Relaxed structures from a DFT study of Cl on N's site in InAl7N8 (Cm)

They can include metastable forms and reference structures, such as a clean host or a free molecule. Learned potentials proposed many of the starting structures, and made any amorphous part.

A periodic cell (Al28ClIn4N31, charge +2), relaxed in r2SCAN:
64
Lattice="-5.0701 6.3149 5.4776 5.0701 6.3149 -5.4776 -5.1002 6.3149 -5.4806" pbc="T T T"
Al -0.005 11.034 -8.156
N -0.738 9.464 -7.439
Al -2.622 9.44 -7.267
Al -2.505 12.628 -7.3
N -0.596 12.628 -7.295
Al -2.622 15.816 -7.268
N -2.871 6.313 -5.474
Al -0.758 6.313 -5.457
Al -5.104 9.499 -5.462
N -3.185 9.473 -5.457
In 0.004 9.454 -5.486
N 2.116 9.497 -5.469
In -5.08 12.627 -5.491
N -2.972 12.628 -5.479
Al -5.104 15.757 -5.462
N -3.184 15.783 -5.457
Cl 1.866 6.313 -5.448
Al -0.04 12.628 -5.444
Al -2.543 11.032 -4.578
Al -2.542 14.224 -4.578
N -5.672 8.009 -4.456
Al -2.613 7.964 -4.467
N -5.762 10.941 -4.476
N -0.672 11.152 -4.477
N -5.762 14.315 -4.476
N -5.671 17.247 -4.455
N -0.74 7.827 -4.438
Al 2.686 8.191 -4.331
N -3.185 11.019 -2.755
N -3.184 14.238 -2.755
N -3.188 4.71 -2.675
N 1.904 4.729 -2.686
Al -0.027 4.752 -2.723
Al -5.076 7.908 -2.679
N -3.189 7.916 -2.675
Al -0.027 7.875 -2.723
N 1.904 7.897 -2.686
Al -5.117 11.035 -2.736
Al -0.004 11.036 -2.748
Al -5.116 14.221 -2.736
Al -2.484 12.628 -2.181
N -0.707 6.313 -1.964
N -5.808 9.477 -1.962
N -0.658 12.628 -1.977
Al -7.65 12.628 -1.922
N -5.734 12.628 -1.856
Al -2.484 3.153 -1.822
N -0.576 3.153 -1.816
Al -2.593 6.313 -1.817
Al -2.484 9.473 -1.822
N -0.576 9.474 -1.816
N -3.162 6.314 0.019
N -2.954 9.445 0.009
In -5.066 9.486 -0.009
In -10.122 12.628 -0.016
Al -2.533 4.777 0.935
Al -2.533 7.85 0.935
N -5.742 7.789 1
Al -7.683 10.977 1.011
N -5.81 11.114 1.04
Al -2.383 10.751 1.146
N -3.179 4.737 2.741
Al -5.074 7.905 2.729
N -3.178 7.89 2.741

A periodic cell (Al28ClIn4N31), relaxed in r2SCAN:
64
Lattice="-5.0701 6.3149 5.4776 5.0701 6.3149 -5.4776 -5.1002 6.3149 -5.4806" pbc="T T T"
Al 0.037 11 -8.126
N -1.2 9.581 -8.03
Al -2.842 9.448 -7.282
Al -2.501 12.606 -7.297
N -0.581 12.623 -7.296
Al 2.515 9.46 -7.242
In 0.092 9.407 -5.705
N -2.852 6.347 -5.467
Al -0.709 6.371 -5.459
In -5.022 12.62 -5.508
N -2.923 12.607 -5.469
Al -5.047 15.756 -5.473
N -3.135 15.773 -5.465
Cl 1.9 6.293 -5.426
N -3.227 9.471 -5.438
N 2.324 9.5 -5.364
Al -0.022 12.585 -5.448
Al -2.502 11.005 -4.571
Al -2.508 14.214 -4.586
N -0.632 11.086 -4.502
N -5.699 14.283 -4.51
N -5.515 17.293 -4.514
N -0.729 7.873 -4.419
N -5.635 7.987 -4.419
Al -2.594 7.984 -4.449
N -5.708 10.985 -4.444
Al 2.715 8.131 -4.301
Al 0.012 11.017 -2.771
N -3.156 14.236 -2.792
N -3.138 4.73 -2.68
Al -0.085 4.782 -2.739
N 1.78 4.804 -2.67
Al -5.048 7.906 -2.656
Al -0.009 7.894 -2.725
N 1.927 7.898 -2.651
N -3.158 11.01 -2.735
Al -5.082 11.062 -2.717
Al -5.137 14.351 -2.683
N -3.166 7.933 -2.641
Al -2.512 12.636 -2.149
N -0.717 6.341 -1.956
N -0.682 12.611 -2.009
N -5.758 9.493 -1.937
Al -7.64 12.635 -1.897
N -5.729 12.659 -1.864
N -0.591 3.148 -1.825
Al -2.582 6.321 -1.795
Al -7.644 9.501 -1.783
Al -2.448 9.483 -1.767
N -0.547 9.478 -1.809
In -10.108 12.665 -0.063
Al -0.078 3.188 0.048
N -3.14 6.294 0.04
In -4.988 9.52 0.025
N -2.881 9.44 0.073
Al -2.483 4.773 0.98
N -5.713 7.788 0.957
Al -2.488 7.823 0.969
Al -7.691 11 0.993
N -5.821 11.142 1.01
Al -2.135 10.485 1.449
N -3.262 7.824 2.747
Al -5.126 7.883 2.706
N -3.157 4.738 2.776

A periodic cell (Al28ClIn4N31, charge +1, atomic moments summing to 0.6 μB), relaxed in r2SCAN:
64
Lattice="-5.0701 6.3149 5.4776 5.0701 6.3149 -5.4776 -5.1002 6.3149 -5.4806" pbc="T T T"
Al -0.012 11.038 -8.167
N -0.742 9.466 -7.437
Al -2.624 9.435 -7.266
Al -2.501 12.628 -7.291
N -0.594 12.628 -7.286
Al -2.623 15.821 -7.267
Al -5.105 9.465 -5.457
N -3.176 9.465 -5.451
In 0.011 9.455 -5.492
N 2.118 9.494 -5.474
In -5.08 12.628 -5.484
N -2.97 12.628 -5.472
Al -5.106 15.791 -5.457
N -3.177 15.792 -5.451
N -2.706 6.313 -5.442
Al -0.748 6.313 -5.448
Cl 1.855 6.313 -5.447
Al -0.04 12.628 -5.438
Al -2.537 11.028 -4.574
Al -2.537 14.229 -4.574
Al -2.581 7.952 -4.464
N -5.761 10.931 -4.488
N -0.665 11.144 -4.487
N -5.761 14.325 -4.488
N -0.698 7.839 -4.421
N -5.7 8.003 -4.442
N -5.701 17.252 -4.442
Al 2.675 8.192 -4.323
N -3.213 10.999 -2.765
N -3.214 14.257 -2.765
N -3.188 4.711 -2.676
Al -0.022 4.746 -2.706
N 1.902 4.732 -2.67
Al -5.082 7.903 -2.69
N -3.187 7.915 -2.676
Al -0.022 7.881 -2.706
N 1.902 7.894 -2.67
Al -5.134 11.029 -2.743
Al -0.016 11.055 -2.739
Al -5.134 14.227 -2.743
Al -2.551 12.628 -2.209
N -0.761 12.628 -2.063
N -0.708 6.313 -1.958
N -5.812 9.475 -1.959
Al -7.662 12.628 -1.886
N -5.722 12.628 -1.87
N -0.58 3.149 -1.812
Al -2.488 3.152 -1.825
Al -2.595 6.313 -1.817
Al -2.488 9.475 -1.825
N -0.58 9.477 -1.813
In -10.099 12.628 -0.079
N -3.16 6.313 0.02
N -2.952 9.447 0.004
In -5.059 9.486 -0.015
Al -2.531 4.77 0.933
Al -2.531 7.856 0.934
N -5.736 7.797 0.991
Al -7.651 10.989 1.014
N -5.768 11.103 1.056
Al -2.395 10.75 1.155
N -3.178 4.738 2.735
Al -5.087 7.887 2.739
N -3.178 7.888 2.736

A periodic cell (Al28ClIn4N31, charge +2), relaxed in r2SCAN:
64
Lattice="-5.0701 6.3149 5.4776 5.0701 6.3149 -5.4776 -5.1002 6.3149 -5.4806" pbc="T T T"
Al 0.102 10.708 -8.392
N -0.741 9.43 -7.431
Al -2.633 9.469 -7.307
Al -2.977 12.632 -7.31
Cl -0.623 12.633 -7.289
Al -2.633 15.794 -7.307
In -5.078 6.317 -5.482
N -2.978 6.317 -5.476
N -3.167 9.48 -5.457
In 0.007 9.486 -5.483
N 2.107 9.477 -5.472
N -3.028 12.631 -5.467
N -3.167 15.783 -5.457
Al -0.027 6.317 -5.447
N 1.922 6.317 -5.45
Al -2.524 7.894 -4.564
N -0.668 7.79 -4.492
Al 2.525 7.894 -4.536
N -5.76 8.027 -4.516
Al -2.563 11.054 -4.52
Al -2.563 14.208 -4.52
N -5.76 17.235 -4.517
N -5.74 10.922 -4.447
N -0.677 11.14 -4.42
N -5.74 14.34 -4.447
Al -4.967 8.241 -2.915
Al -0.065 4.727 -2.755
Al -0.064 7.907 -2.755
N -3.156 4.704 -2.729
N 1.853 4.728 -2.735
N -3.155 7.928 -2.727
N 1.854 7.905 -2.735
N -3.191 11.037 -2.709
Al -0.022 11.048 -2.671
Al -5.099 11.086 -2.705
Al -5.099 14.178 -2.706
N -3.191 14.228 -2.709
N -0.686 6.317 -1.964
N -5.811 9.518 -1.954
N -0.713 12.631 -1.951
Al -2.487 3.136 -1.811
N -0.59 3.17 -1.815
Al -2.583 6.315 -1.836
Al -2.488 9.499 -1.811
N -0.591 9.463 -1.815
Al -7.597 12.632 -1.828
N -5.679 12.632 -1.809
Al -2.6 12.632 -1.82
Al -0.013 3.185 -0.007
In -0.059 6.316 0.038
Al -0.013 9.447 -0.007
In -5.063 9.464 -0.007
N -2.962 9.471 0.007
N -3.108 6.317 0.051
Al -4.944 6.316 0.423
Al -7.592 11.054 0.913
Al -2.545 11.054 0.941
Al -2.506 4.7 0.978
Al -2.505 7.932 0.979
N -5.736 11.159 0.985
N -5.747 7.809 1.058
N -3.181 4.756 2.764
Al -5.092 7.9 2.807
N -3.181 7.878 2.764

A periodic cell (Al28ClIn4N31), relaxed in r2SCAN:
64
Lattice="-5.0701 6.3149 5.4776 5.0701 6.3149 -5.4776 -5.1002 6.3149 -5.4806" pbc="T T T"
Al 0.138 10.615 -8.423
N -0.748 9.393 -7.42
Cl -0.734 12.389 -7.425
Al -2.637 9.458 -7.301
Al -3.007 12.609 -7.311
Al -2.693 15.818 -7.31
In 0.006 9.528 -5.466
N -3.07 12.643 -5.472
N -3.227 15.77 -5.455
In -5.049 6.333 -5.385
N 1.933 6.322 -5.412
Al -5.092 9.477 -5.392
N -3.141 9.483 -5.445
N 2.115 9.464 -5.436
Al -2.507 7.885 -4.563
N -0.646 7.774 -4.529
Al 2.56 7.897 -4.488
N -5.729 10.944 -4.461
Al -2.539 11.09 -4.528
N -0.649 11.259 -4.489
Al -2.636 14.21 -4.473
N -5.738 17.218 -4.52
N -5.715 8.022 -4.364
N -5.739 14.329 -4.439
Al -0.076 4.657 -2.787
N -3.105 7.916 -2.758
Al -0.079 7.893 -2.787
N -3.123 4.666 -2.733
N 1.826 4.699 -2.732
N 1.829 7.891 -2.719
Al -5.108 11.097 -2.724
N -3.182 11.051 -2.712
Al -0.047 11.104 -2.716
Al -5.129 14.15 -2.683
Al -4.985 8.186 -2.616
N -3.247 14.223 -2.646
N -0.683 6.285 -2.019
N -5.953 9.648 -2.045
N -0.588 9.469 -1.875
Al -2.473 3.113 -1.773
Al -2.59 6.312 -1.837
Al -2.491 9.49 -1.814
Al -7.603 12.614 -1.825
N -5.689 12.621 -1.802
Al -2.595 12.631 -1.782
N -0.713 12.61 -1.842
N -0.579 3.155 -1.725
In -5.025 9.179 -0.134
In -0.106 6.314 0.001
Al -0.073 9.447 -0.039
N -2.841 9.512 0.016
N -8.018 12.607 0.011
Al -5.091 12.572 0.032
N -3.044 6.283 0.055
Al -4.968 6.562 0.264
Al -7.545 11 0.89
N -5.683 11.027 0.922
Al -2.504 4.705 0.997
Al -2.52 7.932 0.96
Al -2.53 11.052 0.957
N -5.913 7.79 1.29
N -3.231 4.78 2.76
N -3.189 7.868 2.776
Al -5.11 7.874 2.892

A periodic cell (Al28ClIn4N31, charge +2), relaxed in r2SCAN:
64
Lattice="-5.0701 6.3149 5.4776 5.0701 6.3149 -5.4776 -5.1002 6.3149 -5.4806" pbc="T T T"
Al -0.018 11.04 -8.206
N -0.731 9.473 -7.486
Al -2.596 9.471 -7.358
Al -2.524 12.629 -7.292
N -0.59 12.613 -7.256
Al -2.631 15.785 -7.293
N -2.909 6.327 -5.473
N -3.115 9.486 -5.469
In -0.07 9.537 -5.545
N 2.057 9.464 -5.47
N -2.981 12.636 -5.466
In -5.086 12.668 -5.474
Al -0.025 12.625 -5.399
Al -5.127 15.758 -5.422
N -3.176 15.796 -5.443
N -0.578 7.798 -4.474
Al -2.497 7.901 -4.519
Al 1.994 7.865 -4.533
Cl -5.81 7.97 -4.48
N -5.743 10.932 -4.487
Al -2.536 11.085 -4.505
N -0.676 11.168 -4.46
Al -2.543 14.213 -4.52
N -5.767 14.317 -4.456
N -5.762 17.257 -4.46
Al -0.009 4.788 -2.753
Al -0.014 11.048 -2.755
N -3.185 4.719 -2.709
N 1.901 4.764 -2.717
N -3.137 7.91 -2.701
Al -0.061 7.887 -2.666
N 1.855 7.872 -2.678
Al -5.09 11.024 -2.733
N -3.186 11.028 -2.716
Al -5.087 14.221 -2.733
N -3.179 14.229 -2.714
Al -4.965 7.893 -2.397
N -0.732 12.631 -1.993
N -0.718 6.31 -1.947
N -5.796 9.463 -1.946
Al -7.557 12.638 -1.867
N -5.664 12.622 -1.853
Al -2.512 3.153 -1.824
N -0.576 3.183 -1.847
Al -2.583 6.284 -1.805
Al -2.485 9.502 -1.805
N -0.581 9.491 -1.797
Al -2.627 12.631 -1.834
Al 0.136 3.42 -0.152
In 0.168 12.343 -0.195
N -3.152 6.307 0.033
In -5.066 9.495 0.036
N -2.962 9.472 0.013
Al -5.166 12.593 -0.014
N -3.218 12.59 0.002
Al -2.543 11.055 0.95
Al -2.537 4.723 0.952
N -5.737 7.791 1.009
Al -2.539 7.889 0.954
Al -7.601 11.033 0.978
N -5.75 11.17 1.011
Al -5.084 7.883 2.743
N -3.167 4.75 2.768
N -3.177 7.875 2.762

A periodic cell (Al28ClIn4N31), relaxed in r2SCAN:
64
Lattice="-5.0701 6.3149 5.4776 5.0701 6.3149 -5.4776 -5.1002 6.3149 -5.4806" pbc="T T T"
Al -0.016 11.059 -8.262
N -0.722 9.468 -7.567
Al -2.58 9.468 -7.396
Al -2.548 12.628 -7.276
Al -2.636 15.744 -7.283
N -0.59 12.605 -7.246
Al -4.897 9.407 -5.554
In -0.211 9.591 -5.583
In -4.811 6.483 -5.511
N -2.97 9.54 -5.495
N 1.897 9.47 -5.513
In -5.085 12.591 -5.453
N -2.977 12.63 -5.446
Al -5.112 15.836 -5.439
N -3.162 15.773 -5.434
Al -2.592 7.852 -4.571
Al 1.602 7.839 -4.52
N -5.7 10.814 -4.524
Al -2.51 11.103 -4.485
Al -2.527 14.202 -4.515
N -5.722 14.327 -4.506
N -5.705 17.39 -4.54
N -0.502 7.809 -4.449
N -0.655 11.204 -4.406
Al -5.074 10.981 -2.76
Al -5.053 14.209 -2.776
N -3.185 4.707 -2.723
Al 0.009 4.733 -2.694
N 1.923 4.762 -2.723
N -3.114 7.903 -2.681
N -3.174 11.014 -2.712
Al -0.001 11.061 -2.684
N -3.155 14.21 -2.716
N 1.721 7.838 -2.579
Al -0.145 7.869 -2.584
Al -4.987 7.866 -2.514
N -5.63 12.602 -1.967
N -0.744 6.256 -1.918
N -5.77 9.445 -1.903
Al -7.517 12.586 -1.928
N -0.718 12.599 -1.906
Al -2.526 3.134 -1.801
N -0.578 3.136 -1.8
Al -2.595 6.258 -1.802
Al -2.484 9.502 -1.795
N -0.601 9.499 -1.785
Al -2.622 12.617 -1.78
N -7.593 12.528 -0.066
N -3.126 6.29 0.043
N -2.915 9.477 0.032
Al -5.392 12.524 -0.037
N -3.354 12.555 -0.015
Al -5.072 6.311 0.088
In -5.011 9.453 0.05
Al -2.533 4.647 0.926
Al -2.495 7.885 0.946
Al -2.52 11.116 0.92
N -5.72 7.77 1.034
Al -7.555 10.975 0.976
N -5.707 11.066 1.086
Cl -1.29 1.805 1.238
N -3.148 4.701 2.745
N -3.159 7.851 2.747
Al -5.088 7.839 2.792

A periodic cell (Al28ClIn4N31, charge -2), relaxed in r2SCAN:
64
Lattice="-5.0701 6.3149 5.4776 5.0701 6.3149 -5.4776 -5.1002 6.3149 -5.4806" pbc="T T T"
Al -0.002 11.087 -8.262
N -0.718 9.481 -7.579
Al -2.577 9.484 -7.405
Al -2.55 12.631 -7.271
Al -2.706 15.778 -7.277
N -0.634 12.552 -7.237
Al -4.884 9.355 -5.553
In -0.18 9.625 -5.59
In -4.791 6.535 -5.546
N 1.934 9.45 -5.49
N -2.947 9.557 -5.511
N -3.018 12.64 -5.45
N -3.244 15.769 -5.432
Al -2.544 7.857 -4.615
N -0.479 7.802 -4.498
Al 1.675 7.832 -4.515
N -5.688 10.786 -4.549
Al -2.503 11.122 -4.501
Al -2.6 14.211 -4.49
N -5.708 14.288 -4.503
N -5.644 17.468 -4.53
N -0.646 11.254 -4.449
Cl -6.281 8.006 -4.147
N -3.098 7.881 -2.774
Al -5.112 10.976 -2.775
Al -5.072 14.211 -2.774
N -3.166 4.692 -2.723
Al 0.004 4.706 -2.74
N 1.915 4.774 -2.725
N -3.198 11.006 -2.724
Al -0.042 11.079 -2.717
N -3.201 14.217 -2.673
N 1.7 7.842 -2.583
Al -0.154 7.87 -2.633
Al -4.938 7.945 -2.152
N -0.745 6.249 -1.977
N -5.941 9.565 -1.955
N -5.64 12.61 -1.981
Al -7.524 12.583 -1.933
N -0.765 12.567 -1.888
Al -2.521 3.132 -1.789
N -0.59 3.154 -1.788
Al -2.598 6.265 -1.826
Al -2.518 9.476 -1.787
N -0.614 9.494 -1.841
Al -2.648 12.605 -1.785
N -7.566 12.504 -0.064
In -0.017 6.246 -0.012
In -4.908 9.28 0.009
Al -0.138 9.542 0.04
Al -5.379 12.479 -0.05
N -3.345 12.558 -0.014
N -3.053 6.253 0.05
Al -5.048 6.461 0.074
N -2.655 9.554 0.088
Al -2.513 4.63 0.942
Al -2.486 7.889 0.931
Al -7.536 10.929 0.949
Al -2.462 11.166 0.942
N -5.665 10.967 1.021
N -5.857 7.75 1.189
N -3.209 4.736 2.735
N -3.168 7.859 2.742
Al -5.123 7.831 2.851

A periodic cell (Al28ClIn4N31, charge -1, atomic moments summing to 0.5 μB), relaxed in r2SCAN:
64
Lattice="-5.0701 6.3149 5.4776 5.0701 6.3149 -5.4776 -5.1002 6.3149 -5.4806" pbc="T T T"
Al -0.017 11.065 -8.27
N -0.722 9.47 -7.573
Al -2.58 9.477 -7.402
Al -2.56 12.62 -7.273
Al -2.667 15.765 -7.277
N -0.635 12.545 -7.244
Al -4.891 9.364 -5.554
In -0.186 9.608 -5.59
In -4.812 6.519 -5.545
N 1.928 9.451 -5.497
N -2.957 9.551 -5.506
N -3.006 12.637 -5.446
N -3.196 15.772 -5.432
Al -2.565 7.859 -4.6
N -0.491 7.808 -4.476
Al 1.654 7.836 -4.514
N -5.691 10.794 -4.539
Al -2.502 11.114 -4.499
Al -2.563 14.205 -4.502
N -5.718 14.318 -4.513
N -5.678 17.42 -4.548
N -0.643 11.235 -4.439
Cl -6.301 8.052 -4.137
Al -5.088 10.987 -2.773
Al -5.063 14.213 -2.78
N -3.181 4.7 -2.723
Al 0 4.722 -2.719
N 1.912 4.763 -2.732
N -3.113 7.897 -2.738
N -3.183 11.011 -2.723
Al -0.021 11.069 -2.711
N -3.179 14.213 -2.698
N 1.712 7.841 -2.576
Al -0.148 7.869 -2.614
Al -4.96 7.905 -2.222
N -5.635 12.612 -1.979
N -0.75 6.256 -1.948
N -5.856 9.538 -1.908
Al -7.521 12.588 -1.932
N -0.747 12.577 -1.911
Al -2.522 3.132 -1.796
N -0.588 3.15 -1.797
Al -2.604 6.265 -1.813
Al -2.493 9.493 -1.803
N -0.605 9.497 -1.811
Al -2.634 12.611 -1.785
N -7.58 12.517 -0.067
In -0.008 6.261 0.009
In -4.968 9.359 0.031
N -2.831 9.512 0.048
Al -0.045 9.53 0.034
Al -5.383 12.505 -0.044
N -3.345 12.559 -0.016
N -3.082 6.266 0.052
Al -5.055 6.394 0.067
Al -2.518 4.632 0.936
Al -2.491 7.887 0.935
Al -2.496 11.135 0.922
Al -7.544 10.957 0.965
N -5.788 7.761 1.12
N -5.688 11.02 1.051
N -3.177 4.717 2.741
N -3.163 7.857 2.74
Al -5.105 7.836 2.83

A periodic cell (Al28ClIn4N31, charge +1, atomic moments summing to 0.6 μB), relaxed in r2SCAN:
64
Lattice="-5.0701 6.3149 5.4776 5.0701 6.3149 -5.4776 -5.1002 6.3149 -5.4806" pbc="T T T"
Al -0.023 11.047 -8.243
N -0.736 9.466 -7.532
Al -2.598 9.457 -7.377
Al -2.54 12.619 -7.28
Al -2.633 15.758 -7.279
N -0.593 12.6 -7.239
Al -4.948 9.554 -5.592
In -0.143 9.578 -5.577
N -3.053 9.494 -5.471
N 1.967 9.459 -5.486
In -5.091 12.626 -5.462
N -2.984 12.622 -5.453
Al -0.017 12.62 -5.383
Al -5.121 15.808 -5.433
N -3.171 15.773 -5.434
N -0.51 7.801 -4.464
Al 1.734 7.849 -4.519
Al -2.507 7.863 -4.546
N -5.725 10.869 -4.509
Al -2.528 11.085 -4.489
Al -2.538 14.197 -4.513
N -5.743 14.325 -4.483
N -5.722 17.344 -4.516
N -0.671 11.179 -4.425
Cl -6.154 8.064 -4.308
Al -5.072 14.21 -2.756
N -3.19 4.7 -2.713
Al 0 4.756 -2.719
N 1.912 4.754 -2.719
N -3.141 7.894 -2.709
Al -5.087 10.994 -2.746
N -3.189 11.012 -2.713
Al -0.009 11.044 -2.708
N -3.172 14.21 -2.711
N 1.785 7.849 -2.622
Al -0.101 7.873 -2.613
Al -4.985 7.879 -2.424
N -0.738 12.592 -1.953
N -0.739 6.279 -1.933
N -5.784 9.458 -1.9
Al -7.536 12.601 -1.902
N -5.647 12.605 -1.911
Al -2.526 3.132 -1.808
N -0.585 3.156 -1.824
Al -2.597 6.26 -1.806
Al -2.49 9.495 -1.804
N -0.598 9.483 -1.791
Al -2.627 12.614 -1.802
In -9.922 12.63 -0.114
N -3.141 6.292 0.037
N -2.933 9.469 0.02
Al -5.27 12.542 -0.031
N -7.755 12.56 -0.031
N -3.294 12.566 -0.004
In -5.032 9.462 0.063
Al -2.538 4.678 0.94
Al -2.515 7.883 0.948
Al -2.522 11.085 0.931
N -5.731 7.772 1.035
Al -7.576 10.985 0.981
N -5.726 11.111 1.054
N -3.167 7.853 2.749
N -3.157 4.715 2.757
Al -5.088 7.845 2.786

A periodic cell (Al28ClIn4N31), relaxed in r2SCAN:
64
Lattice="-5.0701 6.3149 5.4776 5.0701 6.3149 -5.4776 -5.1002 6.3149 -5.4806" pbc="T T T"
Al 0.034 10.983 -8.08
N -0.728 9.422 -7.382
Al -2.614 9.452 -7.299
Al -2.498 12.612 -7.343
N -0.58 12.612 -7.281
Al -2.615 15.774 -7.301
Al -5.07 9.541 -5.469
N -3.171 9.513 -5.49
In -5.05 12.612 -5.491
N -2.943 12.613 -5.496
Al -5.066 15.685 -5.467
N -3.167 15.712 -5.492
In 4.761 6.294 -5.401
In 0.036 9.357 -5.432
N 2.167 9.371 -5.428
Al -0.023 12.614 -5.433
Al -2.515 11.026 -4.583
Al -2.514 14.2 -4.582
Al -2.772 7.957 -4.462
N -5.766 10.955 -4.488
N -0.645 11.116 -4.493
N -5.766 14.271 -4.487
N -0.887 7.817 -4.405
Al 2.817 7.896 -4.394
N -5.463 8.147 -4.37
N -5.454 17.075 -4.365
N -3.196 11.012 -2.766
Al -0.011 11.011 -2.751
N -3.194 14.215 -2.767
Al -0.041 4.745 -2.749
N 1.907 4.725 -2.724
Al -0.042 7.855 -2.748
N 1.906 7.869 -2.723
Al -5.158 11.035 -2.738
Al -5.156 14.191 -2.737
N -3.166 4.688 -2.594
Al -5.042 7.926 -2.606
N -3.172 7.911 -2.595
Al -2.519 12.613 -2.099
N -0.687 6.3 -1.951
N -0.661 12.612 -2.034
N -5.799 9.487 -1.907
Al -7.769 12.613 -1.925
N -5.884 12.612 -1.919
Al -2.477 3.114 -1.793
N -0.572 3.142 -1.815
Al -2.568 6.3 -1.784
Al -2.479 9.484 -1.792
N -0.574 9.455 -1.811
Cl -3.771 12.629 -0.131
N -3.15 6.299 0.048
In -5.035 9.556 0.042
N -8.06 12.614 -0.002
Al -6.01 12.615 0.008
N -2.904 9.543 0.051
Al -2.531 4.707 0.941
Al -2.531 7.89 0.941
N -5.713 7.798 0.984
Al -7.844 10.954 1.015
Al -2.244 11.014 1.085
N -5.955 11.097 1.071
N -3.203 4.694 2.729
Al -5.081 7.899 2.727
N -3.202 7.904 2.73

A periodic cell (Al56ClIn8N63, charge +2), relaxed in r2SCAN:
128
Lattice="-10.1702 -6.3149 -0.003 10.1702 -6.3149 0.003 0.0301 -6.3149 10.9582" pbc="T T T"
In -5.08 -9.466 -0.001
N -2.962 -9.512 0.007
Al 0.002 -9.481 0.016
N 1.923 -9.453 0.018
N -7.935 -6.315 0
Al -5.862 -6.315 0.02
Cl -3.228 -6.315 0.031
N 2.114 -6.315 0.003
Al 5.063 -6.315 0.034
N 7.017 -6.315 0.021
In -5.08 -3.165 -0.001
N 1.924 -3.176 0.017
N -2.962 -3.117 0.007
Al 0.003 -3.148 0.016
Al -2.527 -11.099 0.951
Al 2.481 -10.97 1.009
N -0.636 -10.944 1.009
Al -7.689 -7.975 1.007
N -0.605 -8.018 1.029
Al 2.557 -7.879 0.959
N -5.814 -7.828 1.046
N 4.433 -7.781 1.012
Al 7.644 -7.845 0.955
N -5.814 -4.802 1.046
N 4.433 -4.848 1.012
Al 2.557 -4.75 0.959
N -0.605 -4.611 1.028
N -0.636 -1.685 1.009
Al -2.407 -8.204 1.152
Al -2.407 -4.426 1.152
N -3.171 -11.068 2.756
Al 5.056 -11.065 2.769
Al -0.027 -11.031 2.774
N 1.88 -11.029 2.792
N -8.291 -7.915 2.789
Al -5.114 -7.88 2.766
N -3.185 -7.892 2.794
Al 0.031 -7.91 2.788
N 1.927 -7.912 2.769
Al 5.076 -7.875 2.757
N 6.999 -7.876 2.76
Al 10.143 -7.913 2.778
Al 5.076 -4.754 2.756
N -3.185 -4.739 2.793
Al 0.031 -4.719 2.788
N 1.927 -4.718 2.769
N -0.726 -9.462 3.523
N -5.798 -6.315 3.52
N 4.385 -6.315 3.521
N -0.726 -3.167 3.523
Al -2.497 -12.629 3.655
N -0.582 -12.629 3.669
Al 2.48 -12.63 3.668
Al -7.576 -9.475 3.666
N -5.658 -9.475 3.666
Al -2.61 -9.496 3.697
Al 2.594 -9.47 3.669
N 4.512 -9.47 3.669
Al 7.56 -9.449 3.7
Al -2.481 -6.315 3.674
N -0.566 -6.314 3.662
Al 2.503 -6.315 3.659
N -2.955 -12.63 5.486
Al -0.009 -12.629 5.516
N 1.938 -12.63 5.513
In -10.147 -9.473 5.473
N -8.041 -9.468 5.485
Al -5.109 -9.469 5.518
N -3.158 -9.465 5.511
In 0.023 -9.472 5.476
N 2.129 -9.477 5.488
Al 5.061 -9.475 5.52
N 7.012 -9.48 5.513
In -5.07 -6.315 5.476
N -2.958 -6.315 5.488
Al -0.008 -6.315 5.52
N 1.941 -6.315 5.504
In 5.1 -6.315 5.478
Al -2.526 -14.234 6.39
Al 2.568 -14.207 6.434
Al 2.568 -11.053 6.434
Al 7.641 -11.055 6.439
Al -7.613 -11.045 6.418
Al -2.526 -11.026 6.39
Al -2.529 -7.889 6.436
Al 2.557 -7.899 6.42
N -0.652 -14.098 6.492
N -0.652 -11.162 6.493
N -5.738 -10.939 6.487
N 4.443 -10.941 6.498
N -5.728 -8.004 6.496
N 4.432 -8.006 6.489
N -0.654 -7.782 6.487
N -0.654 -4.848 6.487
N -3.17 -14.24 8.21
Al 0.039 -14.21 8.218
N 1.936 -14.194 8.243
Al 5.095 -14.224 8.237
N 1.936 -11.066 8.243
Al 10.162 -11.061 8.226
N -8.271 -11.049 8.221
Al -5.1 -11.034 8.223
N -3.17 -11.02 8.21
Al 0.039 -11.05 8.218
Al 5.095 -11.035 8.237
N 7.014 -11.036 8.25
N -3.157 -7.909 8.247
Al -0.008 -7.884 8.223
N 1.899 -7.895 8.224
Al 5.071 -7.911 8.226
Al -2.462 -12.63 8.772
Al -7.635 -12.63 9.027
N -0.646 -12.63 8.985
N -5.769 -9.477 9.004
N 4.402 -9.468 9.007
N -0.671 -6.315 9.008
Al -2.466 -15.798 9.123
N -0.555 -15.78 9.143
Al 2.513 -15.786 9.125
N -5.716 -12.63 9.103
Al 2.617 -12.63 9.129
N 4.535 -12.63 9.147
Al 7.599 -12.63 9.134
Al -2.466 -9.462 9.123
N -0.555 -9.479 9.143
Al 2.513 -9.474 9.124
In -10.087 -12.629 10.945
In 0.044 -12.63 10.955
